Relaxed structures: C2/c Cu6Sn5(100) on Pm-3m SrZrO3(110)

1 cell of Cu6Sn5(100) on 3 of SrZrO3(110), with [010] along [1-11]; the film is strained by +3.2% and −0.9% in the plane and −0.8% along its normal. The learned potential PET-MAD placed the film on the substrate, for up to three pairs of terminations. DFT then relaxed up to 6 Å on each side of the interface, with the rest of the substrate held and the rest of the film rigid, and the same atoms of each slab alone.

The interface (36 Cu, 63 O, 30 Sn, 21 Sr and 21 Zr atoms), relaxed in r2SCAN+rVV10:
171
Lattice="4.1398 5.8546 0 -8.2797 5.8546 0 0 0 50.4" pbc="T T F"
O -6.205 4.827 7.249
O -2.065 4.827 7.249
O 2.075 4.827 7.249
O 0.002 2.68 7.957
O -4.138 8.534 7.957
O 0.002 8.535 7.957
Sr 0.002 0.119 8.105
Sr -4.138 5.974 8.105
Sr 0.002 5.974 8.105
Zr -2.068 3.133 8.16
Zr 2.072 3.133 8.16
Zr -2.068 8.988 8.16
O -6.208 7.019 9.319
O -2.068 7.019 9.319
O 2.071 7.019 9.319
O -2.071 4.005 9.92
O 2.069 4.005 9.92
O -2.071 9.86 9.92
O -4.139 5.761 11.038
O 0 5.761 11.038
Zr -6.21 5.888 10.997
Zr -2.07 5.888 10.997
Zr 2.07 5.888 10.997
O -4.139 11.615 11.038
Sr -4.14 3.079 11.203
Sr 0 3.079 11.203
Sr -4.14 8.934 11.203
O -2.07 1.464 12.514
O -6.21 4.391 12.514
O -2.07 4.391 12.514
O 2.07 4.391 12.514
O -6.21 7.318 12.514
O -2.07 7.318 12.514
Sr 0 0 13.977
O -4.14 2.927 13.977
Zr -2.07 2.927 13.977
O 0 2.927 13.977
Zr 2.07 2.927 13.977
Sr -4.14 5.855 13.977
Sr 0 5.855 13.977
O -4.14 8.782 13.977
Zr -2.07 8.782 13.977
O -2.07 1.464 15.441
O -6.21 4.391 15.441
O -2.07 4.391 15.441
O 2.07 4.391 15.441
O -6.21 7.318 15.441
O -2.07 7.318 15.441
O 0 0 16.904
Sr -4.14 2.927 16.904
Sr 0 2.927 16.904
Zr -6.21 5.855 16.904
O -4.14 5.855 16.904
Zr -2.07 5.855 16.904
O 0 5.855 16.904
Zr 2.07 5.855 16.904
Sr -4.14 8.782 16.904
O -2.07 1.464 18.368
O -6.21 4.391 18.368
O -2.07 4.391 18.368
O 2.07 4.391 18.368
O -6.21 7.318 18.368
O -2.07 7.318 18.368
Sr 0 0 19.832
O -4.14 2.927 19.832
Zr -2.07 2.927 19.832
O 0 2.927 19.832
Zr 2.07 2.927 19.832
Sr -4.14 5.855 19.832
Sr 0 5.855 19.832
O -4.14 8.782 19.832
Zr -2.07 8.782 19.832
O -2.07 1.464 21.295
O -6.21 4.391 21.295
O -2.07 4.391 21.295
O 2.07 4.391 21.295
O -6.21 7.318 21.295
O -2.07 7.318 21.295
Sr -0.012 8.789 22.575
Sr 0.026 3.061 22.727
O -4.146 6.024 22.718
Sr -4.168 8.854 22.673
O -4.12 11.622 22.73
Zr -2.088 5.842 22.783
O -0.005 5.806 22.781
Zr 2.082 5.85 22.794
Zr -6.205 5.873 22.764
O -2.344 4.033 23.866
O 2.149 4.099 23.94
O -1.831 9.931 23.97
O -2.04 6.915 24.537
O -6.301 6.976 24.514
O 2.156 6.977 24.514
O 0 3.184 25.294
O -4.11 8.695 25.284
Sr -4.21 5.777 25.506
Zr -2.092 3.004 25.564
Zr 2.065 2.997 25.649
Zr -2.037 8.759 25.559
Sr -4.133 11.535 25.551
Sr 0.042 5.823 25.748
O 0.008 8.422 25.723
O -2.205 4.752 26.54
O -6.242 4.599 26.714
O 2.297 4.581 26.818
Sn -0.655 1.873 28.188
Cu -1.877 4.274 28.328
Cu -6.348 7.252 28.305
Sn -3.799 7.489 28.349
Cu 2.977 4.946 28.7
Sn -2.553 10.34 28.785
Sn 0.198 5.736 29.208
Cu -1.476 7.912 29.266
Cu 0.466 0.68 30.236
Sn -3.841 3.666 30.183
Sn 1.72 3.138 30.292
Cu -2.377 5.795 30.287
Cu -5.154 6.176 30.27
Cu -1.013 3.396 30.367
Cu -4.556 10.359 31.339
Sn 2.201 6.861 31.377
Cu -0.472 7.19 31.397
Sn -3.341 7.898 31.478
Cu -4.018 5.363 32.336
Cu 0.156 2.513 32.373
Sn -6.692 5.937 32.548
Sn -1.269 4.866 32.57
Sn 2.003 4.22 33.322
Sn -0.864 8.933 33.322
Cu 0.591 6.54 33.536
Cu -3.525 9.498 33.534
Sn -1.368 2.158 34.472
Cu -3.008 4.508 34.517
Sn -4.177 6.948 34.475
Cu -6.956 7.715 34.517
Cu 1.762 5.736 35.61
Sn -1.126 6.045 35.611
Cu 0.374 8.163 35.613
Cu -2.379 8.663 35.611
Cu -5.129 9.162 35.608
Sn -3.627 11.278 35.609
Cu -1.94 3.754 36.704
Sn -4.717 4.522 36.749
Cu -5.89 6.963 36.706
Sn 0.754 3.462 36.751
Cu 2.934 4.933 37.684
Cu -1.233 7.826 37.688
Sn 1.521 7.252 37.9
Sn -3.89 8.393 37.9
Sn -2.234 5.554 38.656
Sn -7.678 6.637 38.656
Cu -0.839 3.108 38.872
Cu -4.905 6.138 38.873
Sn -1.308 9.42 39.85
Sn 1.407 4.481 39.851
Cu -0.22 6.987 39.884
Cu -4.22 10.114 39.888
Cu -1.025 4.755 40.845
Cu -6.522 5.766 40.845
Cu 0.303 2.208 40.884
Cu -3.677 5.356 40.883
Sn -2.421 2.522 41.211
Sn -4.88 7.825 41.212
Cu 0.821 6.006 41.98
Cu -2.941 9.466 41.979
Sn 3.443 5.69 42.249
Sn -1.766 7.094 42.246
Cu -2.489 4.587 42.88
Cu -6.85 7.203 42.882
Sn 0.045 3.647 43.189
Sn -5.116 5.138 43.188

The strained slab of C2/c Cu6Sn5(100) alone (36 Cu and 30 Sn atoms), relaxed in r2SCAN+rVV10:
66
Lattice="4.1398 5.8546 0 -8.2797 5.8546 0 0 0 28.8" pbc="T T F"
Sn -0.549 2.077 6.851
Sn -3.781 6.289 6.852
Cu -1.998 4.291 7.17
Cu -6.354 6.912 7.169
Sn 0.129 5.806 7.726
Sn -2.933 10.257 7.728
Cu 2.74 5.497 8.075
Cu -1.772 7.9 8.076
Sn 1.869 3.108 8.859
Sn -3.95 3.662 8.861
Cu 0.452 0.869 9.185
Cu -0.894 3.447 9.163
Cu -2.313 5.745 9.184
Cu -5.189 6.155 9.164
Cu -0.456 7.211 10.122
Cu -4.456 10.34 10.125
Sn 2.185 7.013 10.202
Sn -3.386 7.916 10.204
Cu 0.272 2.558 11.145
Cu -3.964 5.349 11.146
Sn -1.183 4.873 11.384
Sn -6.63 5.952 11.385
Sn 2.051 4.245 12.109
Sn -0.817 8.959 12.109
Cu 0.638 6.566 12.323
Cu -3.477 9.524 12.322
Sn -1.32 2.184 13.259
Cu -2.961 4.534 13.305
Sn -4.13 6.974 13.262
Cu -6.909 7.741 13.305
Cu 1.809 5.762 14.397
Sn -1.079 6.071 14.398
Cu 0.421 8.189 14.4
Cu -2.331 8.689 14.398
Cu -5.082 9.187 14.396
Sn -3.58 11.303 14.397
Sn 0.801 3.488 15.538
Cu -1.893 3.78 15.491
Sn -4.67 4.548 15.536
Cu -5.842 6.989 15.493
Cu 2.981 4.959 16.471
Cu -1.186 7.852 16.475
Sn 1.568 7.278 16.687
Sn -3.843 8.419 16.687
Sn -2.187 5.58 17.443
Sn -7.631 6.663 17.443
Cu -0.792 3.134 17.66
Cu -4.858 6.164 17.66
Sn 1.454 4.507 18.638
Sn -1.261 9.446 18.637
Cu -0.173 7.013 18.671
Cu -4.173 10.14 18.675
Cu -0.978 4.781 19.632
Cu -6.474 5.792 19.632
Cu 0.35 2.234 19.671
Cu -3.63 5.382 19.67
Sn -2.374 2.548 19.998
Sn -4.832 7.851 20
Cu 0.868 6.032 20.767
Cu -2.894 9.492 20.766
Sn 3.49 5.716 21.037
Sn -1.719 7.12 21.034
Cu -2.442 4.613 21.668
Cu -6.802 7.228 21.669
Sn 0.092 3.673 21.976
Sn -5.068 5.164 21.975

The interface (36 Cu, 63 O, 30 Sn, 21 Sr and 21 Zr atoms), relaxed in r2SCAN+rVV10:
171
Lattice="4.1398 5.8546 0 -8.2797 5.8546 0 0 0 50.4" pbc="T T F"
O -6.205 4.827 7.319
O -2.065 4.827 7.319
O 2.075 4.827 7.319
O 0.002 2.68 8.027
O -4.138 8.534 8.027
O 0.002 8.535 8.027
Sr 0.002 0.119 8.175
Zr -2.068 3.133 8.23
Zr 2.072 3.133 8.23
Sr -4.138 5.974 8.175
Sr 0.002 5.974 8.175
Zr -2.068 8.988 8.23
O -6.208 7.019 9.389
O -2.068 7.019 9.389
O 2.071 7.019 9.389
O -2.071 4.005 9.99
O 2.069 4.005 9.99
O -2.071 9.86 9.99
O -4.139 5.761 11.108
O 0 5.761 11.108
Zr -6.21 5.888 11.067
Zr -2.07 5.888 11.067
Zr 2.07 5.888 11.067
O -4.139 11.615 11.108
Sr -4.14 3.079 11.274
Sr 0 3.079 11.274
Sr -4.14 8.934 11.274
O -2.07 1.464 12.584
O -6.21 4.391 12.584
O -2.07 4.391 12.584
O 2.07 4.391 12.584
O -6.21 7.318 12.584
O -2.07 7.318 12.584
Sr 0 0 14.047
O -4.14 2.927 14.047
Zr -2.07 2.927 14.047
O 0 2.927 14.047
Zr 2.07 2.927 14.047
Sr -4.14 5.855 14.047
Sr 0 5.855 14.047
O -4.14 8.782 14.047
Zr -2.07 8.782 14.047
O -2.07 1.464 15.511
O -6.21 4.391 15.511
O -2.07 4.391 15.511
O 2.07 4.391 15.511
O -6.21 7.318 15.511
O -2.07 7.318 15.511
O 0 0 16.975
Sr -4.14 2.927 16.975
Sr 0 2.927 16.975
Zr -6.21 5.855 16.975
O -4.14 5.855 16.975
Zr -2.07 5.855 16.975
O 0 5.855 16.975
Zr 2.07 5.855 16.975
Sr -4.14 8.782 16.975
O -2.07 1.464 18.438
O -6.21 4.391 18.438
O -2.07 4.391 18.438
O 2.07 4.391 18.438
O -6.21 7.318 18.438
O -2.07 7.318 18.438
Sr 0 0 19.902
O -4.14 2.927 19.902
Zr -2.07 2.927 19.902
O 0 2.927 19.902
Zr 2.07 2.927 19.902
Sr -4.14 5.855 19.902
Sr 0 5.855 19.902
O -4.14 8.782 19.902
Zr -2.07 8.782 19.902
O -2.07 1.464 21.366
O -6.21 4.391 21.366
O -2.07 4.391 21.366
O 2.07 4.391 21.366
O -6.21 7.318 21.366
O -2.07 7.318 21.366
Sr -4.189 8.78 22.645
Sr 0.02 3.008 22.717
Sr -4.149 3.091 22.69
O -0.019 0.167 22.779
O 0.016 5.791 22.791
Zr 2.068 5.861 22.844
Zr -6.241 5.846 22.864
O -4.147 5.814 22.851
Zr -2.054 5.854 22.87
O -1.996 4.031 23.916
O -2.366 9.86 23.901
O 2.283 4.067 24.043
O -6.207 6.913 24.603
O -2.009 6.907 24.643
O 1.989 6.883 24.666
O -4.152 3.086 25.218
O -0.007 2.868 25.354
Zr -2.104 2.937 25.56
Zr -2.076 8.855 25.588
Sr -4.22 11.549 25.628
Zr -6.213 8.774 25.671
Sr 0.017 5.686 25.785
Sr -4.105 5.862 25.833
O -4.131 8.472 25.787
O -6.237 4.773 26.519
O -2.03 4.59 26.767
O 1.987 4.504 26.869
Sn -0.67 8.145 28.341
Cu -6.17 4.761 28.416
Sn 0.434 1.534 28.493
Cu -2.188 1.607 28.469
Cu 1.426 4.021 28.75
Sn -1.596 4.157 28.811
Sn -3.968 9.106 29.308
Cu -2.658 6.647 29.429
Cu -5.408 6.992 29.398
Cu 0.067 6.006 29.514
Sn -4.382 4.782 30.37
Cu -3.244 2.391 30.538
Cu -7.257 5.559 30.469
Sn 2.496 5.814 30.492
Cu 0.348 4.357 31.357
Cu -3.862 7.394 31.449
Sn -6.605 7.918 31.616
Sn -1.15 6.829 31.694
Sn -1.472 2.675 32.4
Sn -2.796 9.642 32.389
Cu -0.129 0.303 32.648
Cu -4.276 3.294 32.617
Sn 1.839 4.725 33.541
Sn -3.614 5.777 33.538
Cu -0.851 5.014 33.583
Cu -4.791 8.216 33.583
Cu -1.283 1.138 34.676
Cu -2.673 3.566 34.679
Cu -5.423 4.066 34.676
Sn -6.682 6.687 34.675
Sn -0.03 7.301 34.677
Cu -4.036 10.42 34.674
Sn -0.269 3.407 35.815
Cu -1.918 5.77 35.77
Sn -3.091 8.212 35.817
Cu -5.856 8.97 35.772
Cu -6.571 4.903 36.75
Cu -2.454 1.939 36.753
Sn -3.913 4.344 36.966
Sn 3.105 5.477 36.966
Sn -0.153 6.07 37.755
Sn -5.553 7.203 37.755
Cu 1.267 3.751 37.967
Cu -2.894 6.645 37.969
Sn -0.942 2.344 38.931
Cu -7.531 5.824 38.895
Cu 0.496 8.394 38.894
Sn -2.306 9.2 38.929
Cu 1.502 2.196 39.994
Cu -1.359 6.947 39.997
Sn 3.038 4.309 40.085
Cu 0.169 4.581 40.054
Sn -2.83 4.788 40.085
Cu -4.047 7.404 40.054
Cu -0.331 0.788 41.013
Cu -0.639 9.144 41.014
Sn -5.942 5.877 41.306
Sn 0.974 6.883 41.302
Cu -1.127 5.254 42.059
Cu -5.111 8.403 42.059
Sn 0.609 3.215 42.418
Sn -2.613 7.441 42.423
Cu -1.389 1.664 43.031
Cu -1.815 9.845 43.036
Sn -3.143 3.749 43.129
Sn -4.362 10.807 43.131

The strained slab of C2/c Cu6Sn5(100) alone (36 Cu and 30 Sn atoms), relaxed in r2SCAN+rVV10:
66
Lattice="4.1398 5.8546 0 -8.2797 5.8546 0 0 0 28.8" pbc="T T F"
Sn 0.401 1.112 6.911
Sn -0.64 8.422 6.911
Cu -2.151 1.713 7.273
Cu -6.197 4.774 7.272
Sn -1.39 4.076 7.913
Sn -4.03 9.122 7.913
Cu 1.415 3.46 8.191
Cu 0.012 6.22 8.191
Cu -2.515 6.682 8.19
Cu -5.586 7.087 8.192
Sn -4.382 4.928 9.165
Sn 2.448 5.804 9.165
Cu -3.299 2.511 9.287
Cu -7.332 5.588 9.287
Cu 0.227 4.501 10.155
Cu -3.893 7.455 10.154
Sn -1.162 6.934 10.477
Sn -6.65 7.956 10.478
Sn -1.534 2.752 11.152
Sn -2.831 9.699 11.151
Cu -0.216 0.387 11.406
Cu -4.301 3.388 11.408
Sn 1.806 4.809 12.317
Sn -3.646 5.861 12.313
Cu -0.884 5.098 12.359
Cu -4.824 8.299 12.359
Cu -4.069 10.504 13.45
Cu -1.316 1.222 13.452
Cu -2.705 3.65 13.455
Cu -5.456 4.149 13.451
Sn -6.715 6.771 13.451
Sn -0.063 7.385 13.453
Cu -1.951 5.853 14.545
Cu -5.889 9.054 14.547
Sn -0.301 3.491 14.591
Sn -3.124 8.296 14.593
Cu -2.487 2.023 15.529
Cu -6.604 4.987 15.525
Sn -3.946 4.428 15.742
Sn 3.073 5.561 15.742
Sn -0.186 6.154 16.53
Sn -5.586 7.287 16.531
Cu 1.234 3.834 16.743
Cu -2.927 6.729 16.745
Sn -0.975 2.428 17.707
Cu -3.676 2.623 17.67
Cu -7.564 5.908 17.67
Sn -2.338 9.284 17.705
Cu 1.469 2.28 18.769
Cu 0.136 4.665 18.83
Cu -1.391 7.031 18.773
Cu -4.08 7.488 18.83
Sn 3.006 4.392 18.86
Sn -2.862 4.872 18.86
Cu -0.364 0.872 19.789
Cu -0.672 9.227 19.789
Sn -5.975 5.961 20.082
Sn 0.941 6.966 20.078
Cu -1.16 5.338 20.834
Cu -5.144 8.487 20.835
Sn 0.576 3.299 21.194
Sn -2.646 7.525 21.199
Cu -1.422 1.748 21.806
Cu -1.848 9.929 21.812
Sn -3.176 3.833 21.905
Sn -4.395 10.891 21.907

The interface (36 Cu, 63 O, 30 Sn, 21 Sr and 21 Zr atoms), relaxed in r2SCAN+rVV10:
171
Lattice="4.1398 5.8546 0 -8.2797 5.8546 0 0 0 50.4" pbc="T T F"
O -6.205 4.827 7.271
O -2.065 4.827 7.271
O 2.075 4.827 7.271
O 0.002 2.68 7.979
O -4.138 8.534 7.979
O 0.002 8.535 7.979
Sr 0.002 0.119 8.127
Sr -4.138 5.974 8.127
Sr 0.002 5.974 8.127
Zr -2.068 3.133 8.182
Zr 2.072 3.133 8.182
Zr -2.068 8.988 8.182
O -6.208 7.019 9.341
O -2.068 7.019 9.341
O 2.071 7.019 9.341
O -2.071 4.005 9.942
O 2.069 4.005 9.942
O -2.071 9.86 9.942
Zr -6.21 5.888 11.019
Zr -2.07 5.888 11.019
Zr 2.07 5.888 11.019
O -4.139 5.761 11.06
O 0 5.761 11.06
O -4.139 11.615 11.06
Sr -4.14 3.079 11.225
Sr 0 3.079 11.225
Sr -4.14 8.934 11.225
O -2.07 1.464 12.536
O -6.21 4.391 12.536
O -2.07 4.391 12.536
O 2.07 4.391 12.536
O -6.21 7.318 12.536
O -2.07 7.318 12.536
Sr 0 0 13.999
O -4.14 2.927 13.999
Zr -2.07 2.927 13.999
O 0 2.927 13.999
Zr 2.07 2.927 13.999
Sr -4.14 5.855 13.999
Sr 0 5.855 13.999
O -4.14 8.782 13.999
Zr -2.07 8.782 13.999
O -2.07 1.464 15.463
O -6.21 4.391 15.463
O -2.07 4.391 15.463
O 2.07 4.391 15.463
O -6.21 7.318 15.463
O -2.07 7.318 15.463
O 0 0 16.927
Sr -4.14 2.927 16.927
Sr 0 2.927 16.927
Zr -6.21 5.855 16.927
O -4.14 5.855 16.927
Zr -2.07 5.855 16.927
O 0 5.855 16.927
Zr 2.07 5.855 16.927
Sr -4.14 8.782 16.927
O -2.07 1.464 18.39
O -6.21 4.391 18.39
O -2.07 4.391 18.39
O 2.07 4.391 18.39
O -6.21 7.318 18.39
O -2.07 7.318 18.39
Sr 0 0 19.854
O -4.14 2.927 19.854
Zr -2.07 2.927 19.854
O 0 2.927 19.854
Zr 2.07 2.927 19.854
Sr -4.14 5.855 19.854
Sr 0 5.855 19.854
O -4.14 8.782 19.854
Zr -2.07 8.782 19.854
O -2.07 1.464 21.317
O -6.21 4.391 21.317
O -2.07 4.391 21.317
O 2.07 4.391 21.317
O -6.21 7.318 21.317
O -2.07 7.318 21.317
Sr -4.143 3 22.64
Sr -0.037 3.019 22.632
Sr -4.121 8.92 22.632
O -4.134 5.865 22.673
Zr -6.191 5.841 22.821
Zr 2.062 5.836 22.812
Zr -2.086 5.863 22.81
O -0.014 5.918 22.765
O -4.134 11.655 22.801
O 1.918 3.999 23.824
O -2.109 4.005 23.915
O -1.891 9.885 23.933
O -6.134 6.809 24.642
O -2.145 6.832 24.622
O 2.08 6.832 24.625
O -4.137 8.938 25.126
O -0.017 2.685 25.35
O 0.017 8.558 25.428
Zr -2.059 2.883 25.532
Zr -6.204 8.768 25.474
Zr -2.107 8.745 25.589
Sr -4.197 5.56 25.675
Sr 0.034 5.836 25.71
Sr -4.131 11.554 25.762
O 2.006 4.544 26.628
O -6.133 4.476 26.792
O -2.012 4.577 26.756
Cu -2.281 6.257 28.088
Cu 1.716 3.424 28.212
Sn -4.053 8.224 28.254
Sn -0.943 3.764 28.542
Sn -0.408 7.866 28.817
Cu -2.016 10.136 28.814
Sn -7.56 6.849 28.887
Cu -1.997 1.5 29.174
Sn -4.032 5.841 30.068
Sn 1.542 4.99 30.261
Cu -1.373 5.623 30.323
Cu -5.729 8.301 30.309
Cu -5.024 3.593 31.043
Sn -3.676 9.753 31.096
Cu -0.738 0.755 31.216
Cu -6.382 6.034 31.232
Cu 0.426 7.141 31.275
Sn -2.052 3.282 31.377
Sn -1.927 7.297 32.345
Cu -4.558 7.501 32.34
Sn 0.947 2.403 32.42
Cu -0.176 4.879 32.369
Cu -3.828 2.837 33.284
Cu -7.994 5.73 33.288
Sn -5.24 5.156 33.501
Sn 1.768 6.297 33.5
Sn -1.999 4.563 34.29
Sn -4.867 9.277 34.289
Cu 0.753 3.988 34.502
Cu -3.411 6.884 34.504
Sn 0.1 1.438 35.443
Sn -1.23 8.357 35.44
Cu -2.678 2.204 35.485
Cu -2.87 10.707 35.485
Cu 1.899 3.153 36.578
Cu -0.852 3.651 36.576
Sn 0.651 5.767 36.577
Cu -2.24 6.08 36.577
Sn -5.128 6.388 36.579
Cu -3.628 8.507 36.581
Cu -1.612 1.452 37.673
Sn -3.248 3.806 37.719
Cu -1.802 9.952 37.671
Sn -4.58 10.72 37.717
Cu -1.136 5.251 38.64
Cu -5.23 8.241 38.642
Sn 0.383 2.848 38.89
Sn -2.46 7.61 38.892
Sn -6.209 5.936 39.576
Sn 0.71 6.942 39.577
Cu -0.644 0.559 39.862
Cu -4.786 3.485 39.86
Cu 0.048 4.593 40.768
Cu -4.221 7.349 40.767
Sn -2.574 4.78 40.914
Sn -5.269 9.757 40.917
Cu -5.03 5.198 41.845
Cu 1.799 6.079 41.847
Cu -7.558 5.681 41.86
Cu 0.505 8.297 41.861
Sn -0.738 2.228 42.035
Sn -2.244 8.873 42.037
Cu 1.175 3.794 42.794
Cu -3.085 6.55 42.786
Sn -0.512 6.023 43.135
Sn -5.748 7.399 43.132

The strained slab of C2/c Cu6Sn5(100) alone (36 Cu and 30 Sn atoms), relaxed in r2SCAN+rVV10:
66
Lattice="4.1398 5.8546 0 -8.2797 5.8546 0 0 0 28.8" pbc="T T F"
Sn -1.119 4.083 6.882
Sn -4.065 8.695 6.883
Cu 1.44 3.181 6.997
Cu -2.361 6.581 6.995
Sn -7.676 6.651 7.566
Sn -0.394 8.168 7.565
Cu -1.946 1.699 8.004
Cu -6.235 4.416 8.004
Sn 1.403 5.014 8.776
Sn -4.104 6.009 8.773
Cu -1.316 5.751 9.042
Cu -5.704 8.325 9.041
Cu -0.809 0.701 9.963
Sn -2.066 3.428 9.997
Cu -4.915 3.678 9.963
Cu -6.442 6.127 10.037
Cu 0.511 7.18 10.034
Sn -3.765 9.809 9.999
Sn 0.904 2.493 11.125
Cu -0.194 4.95 11.131
Sn -1.893 7.321 11.124
Cu -4.574 7.535 11.129
Cu -3.826 2.897 12.054
Cu -7.993 5.791 12.058
Sn -5.239 5.217 12.271
Sn 1.77 6.357 12.27
Sn -1.997 4.624 13.06
Sn -4.865 9.337 13.059
Cu 0.755 4.048 13.272
Cu -3.409 6.944 13.274
Sn 0.102 1.498 14.213
Sn -1.228 8.417 14.209
Cu -2.677 2.265 14.255
Cu -2.868 10.767 14.255
Cu 1.9 3.213 15.348
Cu -0.85 3.711 15.346
Sn 0.652 5.827 15.347
Cu -2.239 6.14 15.347
Sn -5.126 6.449 15.349
Cu -3.626 8.567 15.351
Cu -1.61 1.512 16.443
Cu -1.801 10.013 16.441
Sn -3.246 3.866 16.488
Sn -4.578 10.781 16.487
Cu -1.134 5.312 17.41
Cu -5.228 8.301 17.412
Sn 0.384 2.908 17.66
Sn -2.458 7.671 17.662
Sn -6.207 5.997 18.346
Sn 0.712 7.003 18.347
Cu -0.643 0.62 18.632
Cu -4.784 3.546 18.63
Cu 0.05 4.654 19.538
Cu -4.219 7.409 19.537
Sn -2.572 4.84 19.684
Sn -5.267 9.817 19.687
Cu -5.029 5.259 20.615
Cu -7.556 5.742 20.63
Cu 1.801 6.139 20.617
Cu 0.507 8.357 20.631
Sn -0.736 2.288 20.805
Sn -2.242 8.934 20.807
Cu 1.177 3.854 21.564
Cu -3.083 6.61 21.556
Sn -0.51 6.083 21.905
Sn -5.746 7.46 21.902
